Relaxed point defects in SrSiO3 (C2/c)

Each is one defect in a periodic cell, named by the atoms that it adds and removes. Nearby atoms may have rearranged, and its site needn't be the most stable one. Unless it was free, the lattice is the bulk crystal's, which may come from another functional.

One interstitial Ni atom (NiO108Si36Sr36, charge -2), relaxed in r2SCAN:
181
Lattice="0 -14.3044 0 10.1814 -3.5761 -10.1294 8.337 -7.1522 10.1244" pbc="T T T"
O 9.146 -11.186 -9.009
O 9.145 -4.041 -9.009
O 9.175 -15.242 -7.602
Si 7.629 -14.606 -7.565
Si 10.721 -14.602 -7.639
O 7.851 -12.95 -7.587
O 10.494 -12.947 -7.619
Si 9.172 -11.928 -7.602
O 9.158 -8.095 -7.604
Si 7.617 -7.451 -7.563
Si 10.705 -7.459 -7.642
O 7.846 -5.795 -7.58
O 10.49 -5.802 -7.618
Si 9.172 -4.78 -7.599
O 11.379 -14.971 -6.235
O 9.196 -11.191 -6.193
O 11.356 -7.836 -6.239
O 9.198 -4.038 -6.192
O 13.168 -18.519 -6.131
O 7.022 -14.962 -6.135
O 13.208 -11.377 -6.135
O 7.017 -7.803 -6.128
Sr 9.257 -16.153 -5.074
Sr 13.294 -16.031 -5.076
Sr 11.273 -12.509 -5.075
Sr 7.076 -12.448 -5.065
Sr 9.247 -9.007 -5.073
Sr 13.288 -8.882 -5.107
Sr 11.274 -5.377 -5.058
Sr 7.098 -5.299 -5.046
O 7.151 -17.394 -3.978
O 13.318 -13.843 -3.954
O 9.316 -13.642 -4.026
O 7.148 -10.27 -3.951
O 9.312 -6.496 -4.012
O 13.28 -20.992 -3.942
O 11.131 -17.21 -3.901
O 4.979 -13.637 -3.92
O 11.121 -10.072 -3.896
O 4.971 -6.473 -3.895
O 14.66 -19.231 -2.563
Si 14.88 -17.576 -2.579
Si 7.177 -16.67 -2.558
O 8.497 -15.65 -2.568
Si 8.72 -13.993 -2.584
O 14.672 -12.094 -2.555
Si 14.9 -10.437 -2.584
O 8.493 -8.514 -2.569
Si 8.719 -6.856 -2.572
Si 13.337 -20.25 -2.538
O 12.016 -19.227 -2.501
Si 11.788 -17.572 -2.492
O 13.334 -16.936 -2.532
O 5.853 -15.657 -2.527
Si 5.626 -14 -2.507
O 7.172 -13.362 -2.543
Si 13.348 -13.109 -2.542
O 12.027 -12.09 -2.522
Si 11.804 -10.434 -2.504
O 13.351 -9.802 -2.549
Si 7.169 -9.532 -2.54
O 5.849 -8.514 -2.528
Si 5.627 -6.857 -2.492
O 7.174 -6.219 -2.529
O 7.204 -17.437 -1.168
O 15.54 -17.212 -1.171
O 9.402 -13.609 -1.201
O 15.55 -10.066 -1.173
O 9.401 -6.506 -1.18
O 3.205 -2.865 -1.176
O 13.39 -20.991 -1.128
O 11.18 -17.196 -1.069
O 13.373 -13.847 -1.132
O 17.364 -13.653 -1.074
O 4.997 -13.634 -1.093
O 7.199 -10.261 -1.127
O 3.201 -10.058 -1.15
O 11.205 -10.074 -1.068
O 5.013 -6.519 -1.064
O 17.376 -20.802 -1.033
Sr 17.445 -23.313 -0.005
Sr 15.409 -19.658 -0.01
Sr 5.139 -16.18 0.042
Sr 17.438 -16.158 -0.014
Sr 9.195 -16.137 0.05
Sr 13.39 -16.034 -0.004
Sr 11.252 -12.592 0.002
Sr 3.096 -12.52 0.009
Sr 7.224 -12.468 0.039
Sr 15.429 -12.526 -0.015
Sr 5.1 -9.02 0.03
Sr 1.096 -8.864 -0.001
Sr 9.258 -8.935 -0.009
Sr 13.412 -8.872 -0.028
Sr 7.237 -5.261 0.036
Sr 1.092 -1.726 -0.019
Sr 11.262 -19.715 0.057
Sr 3.098 -5.377 0.054
O 7.332 -14.801 0.942
O 4.968 -4.087 1.036
O 9.253 -18.701 1.099
O 13.473 -18.535 1.067
O 11.339 -14.753 1.12
O 1.142 -11.383 1.06
O 13.498 -11.395 1.054
O 5.145 -11.214 1.121
O 7.316 -7.833 1.056
O 11.343 -7.634 1.108
O 1.116 -4.239 1.051
O 15.303 -22.135 1.161
O 2.925 -14.956 1.169
O 15.293 -14.968 1.158
O 9.144 -11.388 1.162
O 2.964 -7.815 1.183
O 11.293 -18.756 2.542
Si 12.828 -18.173 2.493
Ni 7.234 -17.286 2.496
O 10.037 -16.504 2.543
O 12.693 -16.5 2.508
Si 11.354 -15.502 2.528
O 5.13 -15.241 2.524
Si 6.785 -14.823 2.482
O 6.46 -13.033 2.494
O 3.806 -12.933 2.547
Si 5.196 -11.991 2.522
O 11.346 -11.668 2.526
Si 12.892 -11.038 2.487
O 10.029 -9.368 2.542
O 12.677 -9.383 2.507
Si 11.356 -8.359 2.523
O 5.174 -8.12 2.528
Si 6.71 -7.461 2.488
O 3.919 -5.784 2.549
O 6.502 -5.815 2.51
Si 5.291 -4.622 2.533
Si 9.601 -18.148 2.589
Si 3.607 -14.591 2.566
Si 9.802 -11.023 2.565
Si 3.655 -7.404 2.571
O 13.542 -18.543 3.881
O 11.39 -14.758 3.937
O 13.556 -11.413 3.885
O 5.2 -11.213 3.923
O 7.38 -7.851 3.883
O 11.387 -7.627 3.935
O 7.41 -14.787 3.988
O 9.205 -11.368 4.002
O 5.026 -4.108 4.049
O 9.331 -18.633 4.121
Sr 11.409 -19.71 5.01
Sr 7.243 -19.597 5.017
Sr 5.283 -16.179 4.991
Sr 13.408 -16.097 5.05
Sr 9.21 -16.047 5.029
Sr 7.239 -12.533 4.994
Sr 5.247 -9.016 5.02
Sr 11.395 -12.593 5.061
Sr 9.259 -8.863 5.069
Sr 13.414 -8.932 5.06
O 5.299 -13.619 6.128
O 11.489 -10.078 6.12
O 5.342 -6.513 6.125
O 9.312 -21.008 6.2
O 11.508 -17.207 6.15
O 9.345 -13.847 6.19
O 7.124 -10.038 6.229
O 7.111 -17.19 6.272
Si 9.335 -20.251 7.595
O 8.013 -19.23 7.622
O 10.657 -19.232 7.58
Si 10.883 -17.576 7.566
O 9.337 -16.938 7.61
Si 9.339 -13.102 7.593
O 8.013 -12.084 7.6
O 10.661 -12.078 7.593
Si 7.789 -10.43 7.62
Si 10.884 -10.423 7.558
O 9.334 -9.791 7.586
Si 7.793 -17.574 7.656
O 9.352 -20.983 9.012
O 9.337 -13.84 9.005
